Relaxed structures from a DFT study of these cases:
- the reaction Al(acac)* + F* + Hacac(g) → Al(acac)2* + HF(g) at a top Al atom (originally bonded to 2 O and 2 F) on amorphous Al2O3 with 7.2 F per nm²
- the reaction Al(acac)2* + F* → Al vacancy + AlF(acac)2(g) at a top Al atom (originally bonded to 2 O and 2 F) on amorphous Al2O3 with 7.2 F per nm²
- the reaction Al* + 3 F* → Al vacancy + AlF3(g) at a top Al atom (originally bonded to 2 O and 2 F) on amorphous Al2O3 with 7.2 F per nm²
- the reaction Al* + 3 F* + 2 Hacac(g) → Al vacancy + AlF(acac)2(g) + 2 HF(g) at a top Al atom (originally bonded to 2 O and 2 F) on amorphous Al2O3 with 7.2 F per nm²
- the reaction Al(acac)* + F* + Sn(acac)2(g) → Al(acac)2* + SnF(acac)(g) at a top Al atom (originally bonded to 2 O and 2 F) on amorphous Al2O3 with 7.2 F per nm²
- the reaction Al* + 3 F* + 2 Sn(acac)2(g) → Al vacancy + AlF(acac)2(g) + 2 SnF(acac)(g) at a top Al atom (originally bonded to 2 O and 2 F) on amorphous Al2O3 with 7.2 F per nm²
- a top Al atom (originally bonded to 2 O and 2 F) carrying 1 acac (the surface has 1 F fewer) on amorphous Al2O3 with 7.2 F per nm²
- a top Al atom (originally bonded to 2 O and 2 F) carrying 2 acac (the surface has 2 F fewer) on amorphous Al2O3 with 7.2 F per nm²

They can include metastable forms and reference structures, such as a clean host or a free molecule. Learned potentials proposed many of the starting structures, and made any amorphous part.

A slab (Al36C10F6H20O57), relaxed in r2SCAN+rVV10 with the first 52 atoms held:
129
Lattice="10.3634 0 0 -0.0736 10.699 0 0 0 30" pbc="T T F"
H 0.559 4.656 6
H 9.607 0.713 6.199
H 5.632 10.403 6.731
O 0.467 5.129 6.829
O 9.748 10.666 6.761
H 9.216 6.821 7.071
O 5.081 10.394 7.52
H 5.85 3.325 7.611
H 1.074 0.032 7.696
O 8.667 6.339 7.703
O 9.895 2.857 7.856
O 7.309 9.059 7.923
O 7.394 1.112 8.008
O 5.21 2.731 8.013
O 2.407 3.369 8.13
Al 9.449 4.684 8.081
Al 1.776 5.05 8.104
O 2.843 6.349 8.106
Al 8.641 10.293 8.097
O 1.708 0.529 8.281
Al 1.059 2.227 8.485
Al 5.694 1.061 8.626
O 7.882 4.029 8.639
O 9.609 8.793 8.656
Al 8.473 2.212 8.85
Al 5.698 9.097 8.78
Al 8.071 7.672 8.858
O 3.776 9.044 9.201
Al 3.864 3.176 9.336
O 0.419 4.942 9.326
O 9.387 0.712 9.424
Al 3.141 7.388 9.432
O 4.031 1.361 9.509
O 6.329 7.542 9.528
Al 2.936 10.63 9.5
O 5.972 10.427 9.972
Al 6.879 4.149 10.114
O 0.801 2.328 10.245
O 5.134 4.168 10.174
Al 10.305 8.272 10.16
O 1.593 7.613 10.329
O 9.011 7.104 10.36
O 7.605 2.534 10.503
O 2.728 4.054 10.619
Al 0.226 0.58 10.739
O 4.096 6.629 10.674
Al 0.954 4.024 10.781
O 1.936 10.629 10.955
O 7.274 5.504 11.122
Al 5.875 6.843 11.183
O 9.971 9.604 11.252
Al 4.009 4.947 11.604
Al 8.889 5.877 11.678
Al 5.931 10.094 11.655
O 10.036 4.478 11.912
Al 1.981 7.355 12.041
Al 8.068 1.85 12.076
O 9.783 1.297 12.206
O 6.372 8.448 12.241
O 2.361 5.76 12.419
O 6.971 0.555 12.552
O 5.283 5.878 12.578
O 4.451 10.564 12.558
O 0.32 7.513 12.708
Al 2.62 10.462 12.682
Al 10.041 9.194 12.946
O 2.34 1.577 13.11
O 2.786 8.574 13.07
O 7.997 3.179 13.205
O 3.712 3.975 13.172
Al 0.631 1.332 13.521
O 8.694 5.887 13.494
O 0.894 10.288 13.593
Al 9.592 4.109 13.779
Al 5.551 0.512 13.948
Al 3.642 2.444 14.021
Al 2.417 4.957 14.022
Al 7.053 8.609 14.006
O 8.812 8.599 13.991
O 5.447 2.262 14.07
Al 5.197 5.935 14.289
Al 10.12 6.808 14.305
O 0.661 5.211 14.379
O 10.31 2.538 14.536
Al 6.899 3.126 14.632
Al 2.84 7.925 14.737
F 3.866 0.727 14.834
O 3.503 6.277 14.8
O 6.517 7.101 14.772
O 6.466 10.073 14.861
O 6.189 4.702 15.063
Al 7.709 5.723 15.073
F 2.686 3.428 15.214
F 1.131 7.712 15.179
O 8.598 4.167 15.4
O 7.547 1.885 15.724
F 9.07 6.68 15.799
F 3.54 8.918 15.838
H 1.612 0.21 15.883
Al 9.216 2.484 15.972
O 9.31 0.303 16.137
Al 7.312 0.213 16.478
C 10.088 10.296 16.828
C 1.189 0.108 16.884
H 3.334 1.716 16.956
O 5.59 0.588 17.061
O 7.424 9.181 17.112
H 1.159 1.102 17.337
F 9.98 2.767 17.425
C 9.746 9.151 17.526
H 1.775 10.156 17.451
C 8.445 8.642 17.64
C 5.24 1.508 17.879
C 3.783 1.829 17.937
H 0.178 8.616 18.025
H 7.318 6.892 18.077
O 7.946 0.824 18.194
H 3.6 2.83 18.326
H 9.055 6.756 18.498
C 8.192 7.417 18.462
H 3.298 1.111 18.602
C 6.11 2.158 18.755
C 7.422 1.716 18.933
H 5.712 2.92 19.41
H 7.952 7.733 19.482
H 9.12 2.786 19.569
C 8.278 2.264 20.029
H 8.693 1.438 20.609
H 7.732 2.939 20.684

A slab (Al36C10F6H20O57), relaxed in r2SCAN+rVV10 with the first 52 atoms held:
129
Lattice="10.3634 0 0 -0.0736 10.699 0 0 0 30" pbc="T T F"
H 0.559 4.656 6
H 9.607 0.713 6.199
H 5.632 10.403 6.731
O 0.467 5.129 6.829
O 9.748 10.666 6.761
H 9.216 6.821 7.071
O 5.081 10.394 7.52
H 5.85 3.325 7.611
H 1.074 0.032 7.696
O 8.667 6.339 7.703
O 9.895 2.857 7.856
O 7.309 9.059 7.923
O 7.394 1.112 8.008
O 5.21 2.731 8.013
O 2.407 3.369 8.13
Al 9.449 4.684 8.081
Al 1.776 5.05 8.104
O 2.843 6.349 8.106
Al 8.641 10.293 8.097
O 1.708 0.529 8.281
Al 1.059 2.227 8.485
Al 5.694 1.061 8.626
O 7.882 4.029 8.639
O 9.609 8.793 8.656
Al 8.473 2.212 8.85
Al 5.698 9.097 8.78
Al 8.071 7.672 8.858
O 3.776 9.044 9.201
Al 3.864 3.176 9.336
O 0.419 4.942 9.326
O 9.387 0.712 9.424
Al 3.141 7.388 9.432
O 4.031 1.361 9.509
O 6.329 7.542 9.528
Al 2.936 10.63 9.5
O 5.972 10.427 9.972
Al 6.879 4.149 10.114
O 0.801 2.328 10.245
O 5.134 4.168 10.174
Al 10.305 8.272 10.16
O 1.593 7.613 10.329
O 9.011 7.104 10.36
O 7.605 2.534 10.503
O 2.728 4.054 10.619
Al 0.226 0.58 10.739
O 4.096 6.629 10.674
Al 0.954 4.024 10.781
O 1.936 10.629 10.955
O 7.274 5.504 11.122
Al 5.875 6.843 11.183
O 9.971 9.604 11.252
Al 4.009 4.947 11.604
Al 5.997 10.037 11.607
Al 8.883 5.882 11.672
O 10.005 4.459 11.917
Al 8.059 1.822 12.064
Al 1.94 7.345 12.062
O 9.793 1.319 12.207
O 6.408 8.384 12.199
O 4.454 10.463 12.328
O 2.298 5.709 12.38
O 6.99 0.5 12.541
O 5.278 5.858 12.547
O 0.255 7.505 12.685
Al 2.675 10.447 12.802
Al 10.022 9.201 12.944
O 2.721 8.536 13.149
O 7.888 3.146 13.2
O 2.393 1.602 13.323
Al 0.632 1.357 13.544
O 3.807 4.153 13.469
O 8.568 5.881 13.472
O 0.847 10.309 13.622
Al 5.381 0.326 13.82
Al 9.502 4.132 13.784
Al 6.991 8.423 13.945
O 5.258 2.047 14.034
Al 2.241 5.07 14.04
O 8.774 8.552 13.995
Al 4.978 5.699 14.231
Al 3.543 2.596 14.334
Al 9.937 6.886 14.306
O 0.493 5.324 14.364
O 10.197 2.525 14.541
Al 6.705 2.971 14.532
F 3.69 10.578 14.552
O 6.356 6.976 14.744
O 6.397 9.929 14.744
O 3.358 6.316 14.828
Al 2.721 7.97 14.856
O 6.078 4.553 15.041
Al 7.558 5.64 15.041
F 2.162 3.607 15.067
F 0.963 7.781 15.184
O 8.538 4.175 15.415
O 7.472 1.798 15.626
F 8.866 6.687 15.798
Al 9.082 2.53 15.951
Al 7.285 0.051 16.142
O 3.862 2.164 16.127
H 1.259 1.037 16.211
O 9.202 0.339 16.273
F 3.231 8.69 16.254
H 1.822 10.215 16.888
C 10.047 10.385 16.93
C 1.12 0.278 16.978
O 5.816 0.502 17.082
O 7.465 9.206 17.119
H 3.023 4.47 17.254
C 3.652 2.433 17.351
H 1.701 3.333 17.421
F 9.691 2.674 17.502
C 9.768 9.212 17.607
C 2.722 3.543 17.748
C 8.478 8.678 17.686
H 1.244 0.777 17.944
H 0.217 8.698 18.1
C 5.354 0.828 18.22
H 7.313 6.966 18.159
C 4.297 1.722 18.38
H 9.058 6.776 18.502
C 8.214 7.463 18.513
H 2.728 3.692 18.826
H 5.938 9.851 19.338
C 6.026 0.24 19.426
H 7.075 0.549 19.444
H 4.017 1.967 19.395
H 8.041 7.774 19.548
H 5.551 0.543 20.357

A slab (Al36C10F6H20O57), relaxed in r2SCAN+rVV10 with the first 52 atoms held:
129
Lattice="10.3634 0 0 -0.0736 10.699 0 0 0 30" pbc="T T F"
H 0.559 4.656 6
H 9.607 0.713 6.199
H 5.632 10.403 6.731
O 0.467 5.129 6.829
O 9.748 10.666 6.761
H 9.216 6.821 7.071
O 5.081 10.394 7.52
H 5.85 3.325 7.611
H 1.074 0.032 7.696
O 8.667 6.339 7.703
O 9.895 2.857 7.856
O 7.309 9.059 7.923
O 7.394 1.112 8.008
O 5.21 2.731 8.013
O 2.407 3.369 8.13
Al 9.449 4.684 8.081
Al 1.776 5.05 8.104
O 2.843 6.349 8.106
Al 8.641 10.293 8.097
O 1.708 0.529 8.281
Al 1.059 2.227 8.485
Al 5.694 1.061 8.626
O 7.882 4.029 8.639
O 9.609 8.793 8.656
Al 8.473 2.212 8.85
Al 5.698 9.097 8.78
Al 8.071 7.672 8.858
O 3.776 9.044 9.201
Al 3.864 3.176 9.336
O 0.419 4.942 9.326
O 9.387 0.712 9.424
Al 3.141 7.388 9.432
O 4.031 1.361 9.509
O 6.329 7.542 9.528
Al 2.936 10.63 9.5
O 5.972 10.427 9.972
Al 6.879 4.149 10.114
O 0.801 2.328 10.245
O 5.134 4.168 10.174
Al 10.305 8.272 10.16
O 1.593 7.613 10.329
O 9.011 7.104 10.36
O 7.605 2.534 10.503
O 2.728 4.054 10.619
Al 0.226 0.58 10.739
O 4.096 6.629 10.674
Al 0.954 4.024 10.781
O 1.936 10.629 10.955
O 7.274 5.504 11.122
Al 5.875 6.843 11.183
O 9.971 9.604 11.252
Al 4.009 4.947 11.604
Al 8.888 5.878 11.675
Al 5.933 10.091 11.656
O 10.037 4.485 11.908
Al 1.981 7.351 12.037
Al 8.077 1.849 12.073
O 9.794 1.294 12.211
O 6.378 8.446 12.239
O 2.363 5.76 12.421
O 6.987 0.546 12.545
O 5.281 5.877 12.577
O 4.459 10.558 12.579
O 0.321 7.514 12.702
Al 2.623 10.458 12.685
Al 10.048 9.195 12.945
O 2.788 8.571 13.066
O 2.365 1.552 13.157
O 8.004 3.181 13.195
O 3.702 3.972 13.174
Al 0.637 1.331 13.538
O 8.688 5.891 13.49
O 0.897 10.284 13.602
Al 9.592 4.115 13.772
Al 5.582 0.528 13.942
O 5.472 2.282 14.009
Al 3.666 2.449 14.045
Al 2.411 4.953 14.025
Al 7.065 8.603 14
O 8.824 8.589 13.992
Al 5.191 5.937 14.286
Al 10.112 6.814 14.299
O 0.656 5.221 14.377
O 10.314 2.571 14.515
Al 6.907 3.135 14.623
Al 2.829 7.917 14.727
O 3.5 6.278 14.801
O 6.51 7.106 14.77
F 3.959 0.767 14.909
O 6.502 10.078 14.854
O 6.181 4.705 15.056
Al 7.701 5.725 15.069
F 2.702 3.437 15.231
F 1.126 7.711 15.174
O 8.575 4.161 15.388
O 7.512 1.876 15.729
F 9.065 6.677 15.797
F 3.515 8.911 15.844
O 9.425 0.446 16.031
H 1.441 1.311 16.039
Al 9.211 2.49 15.973
Al 7.384 0.18 16.437
H 2.073 10.482 16.623
C -0.071 10.546 16.701
C 1.339 0.5 16.757
O 7.762 9.16 17.004
O 5.712 0.134 17.243
F 9.995 2.833 17.402
C 10.08 9.374 17.407
C 8.833 8.753 17.557
H 1.436 0.968 17.74
H 0.568 8.935 17.91
O 8.067 0.871 18.085
H 3.644 9.507 18.117
H 7.841 6.975 18.192
H 9.604 6.966 18.491
C 8.704 7.577 18.473
C 5.367 10.685 18.482
H 3.39 0.452 18.644
C 3.965 10.288 18.806
C 7.619 0.732 19.262
C 6.347 0.218 19.52
H 8.522 7.957 19.483
H 3.862 9.964 19.84
H 8.959 2.129 20.118
H 9.38 0.453 20.403
C 8.54 1.152 20.364
H 6.017 0.094 20.542
H 8.05 1.177 21.336

A slab (Al36C10F6H20O57), relaxed in r2SCAN+rVV10 with the first 52 atoms held:
129
Lattice="10.3634 0 0 -0.0736 10.699 0 0 0 30" pbc="T T F"
H 0.559 4.656 6
H 9.607 0.713 6.199
H 5.632 10.403 6.731
O 0.467 5.129 6.829
O 9.748 10.666 6.761
H 9.216 6.821 7.071
O 5.081 10.394 7.52
H 5.85 3.325 7.611
H 1.074 0.032 7.696
O 8.667 6.339 7.703
O 9.895 2.857 7.856
O 7.309 9.059 7.923
O 7.394 1.112 8.008
O 5.21 2.731 8.013
O 2.407 3.369 8.13
Al 9.449 4.684 8.081
Al 1.776 5.05 8.104
O 2.843 6.349 8.106
Al 8.641 10.293 8.097
O 1.708 0.529 8.281
Al 1.059 2.227 8.485
Al 5.694 1.061 8.626
O 7.882 4.029 8.639
O 9.609 8.793 8.656
Al 8.473 2.212 8.85
Al 5.698 9.097 8.78
Al 8.071 7.672 8.858
O 3.776 9.044 9.201
Al 3.864 3.176 9.336
O 0.419 4.942 9.326
O 9.387 0.712 9.424
Al 3.141 7.388 9.432
O 4.031 1.361 9.509
O 6.329 7.542 9.528
Al 2.936 10.63 9.5
O 5.972 10.427 9.972
Al 6.879 4.149 10.114
O 0.801 2.328 10.245
O 5.134 4.168 10.174
Al 10.305 8.272 10.16
O 1.593 7.613 10.329
O 9.011 7.104 10.36
O 7.605 2.534 10.503
O 2.728 4.054 10.619
Al 0.226 0.58 10.739
O 4.096 6.629 10.674
Al 0.954 4.024 10.781
O 1.936 10.629 10.955
O 7.274 5.504 11.122
Al 5.875 6.843 11.183
O 9.971 9.604 11.252
Al 4.009 4.947 11.604
Al 5.913 10.1 11.646
Al 8.882 5.882 11.701
O 10.038 4.472 11.904
Al 1.98 7.36 12.037
Al 8.09 1.859 12.077
O 9.806 1.306 12.223
O 6.316 8.449 12.222
O 2.377 5.775 12.438
O 6.971 0.563 12.539
O 5.29 5.853 12.568
O 4.445 10.594 12.572
O 0.331 7.531 12.732
Al 2.609 10.454 12.687
O 2.812 8.579 13.044
Al 10.031 9.202 12.95
O 2.372 1.542 13.206
O 8.03 3.183 13.221
O 3.696 3.944 13.155
O 8.742 5.882 13.508
Al 0.64 1.328 13.563
O 0.894 10.281 13.611
Al 9.562 4.152 13.774
Al 5.587 0.565 13.891
O 8.73 8.72 13.925
O 5.494 2.305 14.033
Al 2.455 4.946 14.027
Al 7.015 8.576 13.952
Al 3.675 2.453 14.073
Al 5.262 5.907 14.277
Al 10.171 6.726 14.289
O 0.699 5.143 14.386
O 10.294 2.514 14.597
Al 6.933 3.15 14.632
Al 2.894 7.894 14.692
O 3.559 6.257 14.792
O 6.508 7.11 14.763
O 6.423 10.079 14.841
F 4.009 0.797 14.965
O 6.19 4.682 15.117
F 1.206 7.65 15.147
F 2.765 3.45 15.269
O 8.596 4.201 15.469
Al 7.649 5.811 15.535
O 7.639 1.767 15.648
F 9.21 6.773 15.779
F 3.569 8.934 15.774
Al 9.193 2.614 15.993
Al 7.377 0.03 16.324
O 9.068 10.365 16.482
H 1.227 10.075 16.775
O 6.773 9.076 17.137
O 7.263 6.154 17.256
H 0.566 8.532 17.284
H 4.61 10.507 17.411
F 9.848 2.428 17.498
H 5.312 4.32 17.595
C 0.649 9.586 17.562
C 9.644 10.166 17.624
C 5.742 8.716 17.779
C 6.174 6.22 17.928
O 7.184 0.815 18.001
C 5.47 7.391 18.185
C 4.741 9.761 18.196
C 5.647 4.916 18.449
H 3.774 9.315 18.411
H 1.168 9.667 18.513
H 4.56 7.267 18.757
C 9.071 10.499 18.848
H 6.462 4.362 18.918
C 7.973 0.554 18.971
H 4.821 5.034 19.146
H 5.106 10.271 19.09
H 9.657 10.327 19.739
C 7.631 1.188 20.28
H 8.002 2.218 20.257
H 6.551 1.23 20.416
H 8.102 0.678 21.118

A slab (Al36C10F6H20O57), relaxed in r2SCAN+rVV10 with the first 52 atoms held:
129
Lattice="10.3634 0 0 -0.0736 10.699 0 0 0 30" pbc="T T F"
H 0.559 4.656 6
H 9.607 0.713 6.199
H 5.632 10.403 6.731
O 0.467 5.129 6.829
O 9.748 10.666 6.761
H 9.216 6.821 7.071
O 5.081 10.394 7.52
H 5.85 3.325 7.611
H 1.074 0.032 7.696
O 8.667 6.339 7.703
O 9.895 2.857 7.856
O 7.309 9.059 7.923
O 7.394 1.112 8.008
O 5.21 2.731 8.013
O 2.407 3.369 8.13
Al 9.449 4.684 8.081
Al 1.776 5.05 8.104
O 2.843 6.349 8.106
Al 8.641 10.293 8.097
O 1.708 0.529 8.281
Al 1.059 2.227 8.485
Al 5.694 1.061 8.626
O 7.882 4.029 8.639
O 9.609 8.793 8.656
Al 8.473 2.212 8.85
Al 5.698 9.097 8.78
Al 8.071 7.672 8.858
O 3.776 9.044 9.201
Al 3.864 3.176 9.336
O 0.419 4.942 9.326
O 9.387 0.712 9.424
Al 3.141 7.388 9.432
O 4.031 1.361 9.509
O 6.329 7.542 9.528
Al 2.936 10.63 9.5
O 5.972 10.427 9.972
Al 6.879 4.149 10.114
O 0.801 2.328 10.245
O 5.134 4.168 10.174
Al 10.305 8.272 10.16
O 1.593 7.613 10.329
O 9.011 7.104 10.36
O 7.605 2.534 10.503
O 2.728 4.054 10.619
Al 0.226 0.58 10.739
O 4.096 6.629 10.674
Al 0.954 4.024 10.781
O 1.936 10.629 10.955
O 7.274 5.504 11.122
Al 5.875 6.843 11.183
O 9.971 9.604 11.252
Al 4.009 4.947 11.604
Al 5.912 10.073 11.639
Al 8.898 5.886 11.684
O 10.027 4.454 11.899
Al 1.928 7.364 12.05
Al 8.064 1.832 12.065
O 9.786 1.316 12.207
O 6.387 8.437 12.189
O 6.939 0.555 12.542
O 2.387 5.801 12.463
O 4.426 10.552 12.543
O 5.287 5.884 12.611
O 0.23 7.466 12.696
Al 2.579 10.419 12.677
O 2.669 8.609 13.032
Al 9.983 9.175 12.953
O 3.647 3.897 13.108
O 2.332 1.503 13.183
O 8.007 3.152 13.221
Al 0.611 1.281 13.548
O 8.767 5.837 13.51
O 0.827 10.259 13.631
Al 9.606 4.036 13.748
Al 5.527 0.533 13.876
O 5.431 2.278 14.005
Al 3.626 2.42 14.03
Al 2.506 4.933 14.033
Al 6.954 8.607 13.979
O 8.669 8.844 13.958
Al 5.262 6.147 14.33
Al 10.306 6.618 14.286
F 4.775 8.162 14.261
O 0.728 5.018 14.352
O 10.269 2.447 14.601
Al 6.833 3.168 14.577
Al 3.062 7.935 14.696
F 3.962 0.717 14.916
O 3.529 6.175 14.887
O 6.74 7.107 14.889
O 6.423 10.123 14.867
O 6.232 4.764 15.021
Al 7.811 5.721 15.077
F 1.261 7.532 15.051
F 2.776 3.368 15.279
O 8.651 4.175 15.435
O 7.495 1.917 15.705
F 9.261 6.679 15.759
Al 9.152 2.539 15.989
F 3.082 8.931 16.051
Al 7.349 0.193 16.238
H 9.906 8.924 16.376
O 9.292 0.63 16.525
H 1.205 9.292 16.915
C 0.14 9.395 17.148
O 7.654 9.328 17.15
C 10.252 0.131 17.265
H 3.329 0.358 17.362
O 6.005 0.596 17.399
O 9.926 3.005 17.553
H 6.513 6.501 17.677
H 8.213 7.027 17.838
C 6.781 8.61 17.757
C 5.151 10.409 17.908
C 0.61 0.959 18.113
C 7.189 7.223 18.145
H -0.038 8.885 18.099
C 5.513 9.078 18.09
C 0.411 2.336 18.239
C 3.877 0.198 18.295
H 4.803 8.398 18.537
H 1.946 3.724 18.595
H 1.38 0.503 18.712
H 3.959 1.158 18.807
H 3.266 10.17 18.901
C 1.238 3.135 19.186
H 7.093 7.086 19.225
H 0.602 3.842 19.72
H 1.79 2.512 19.886
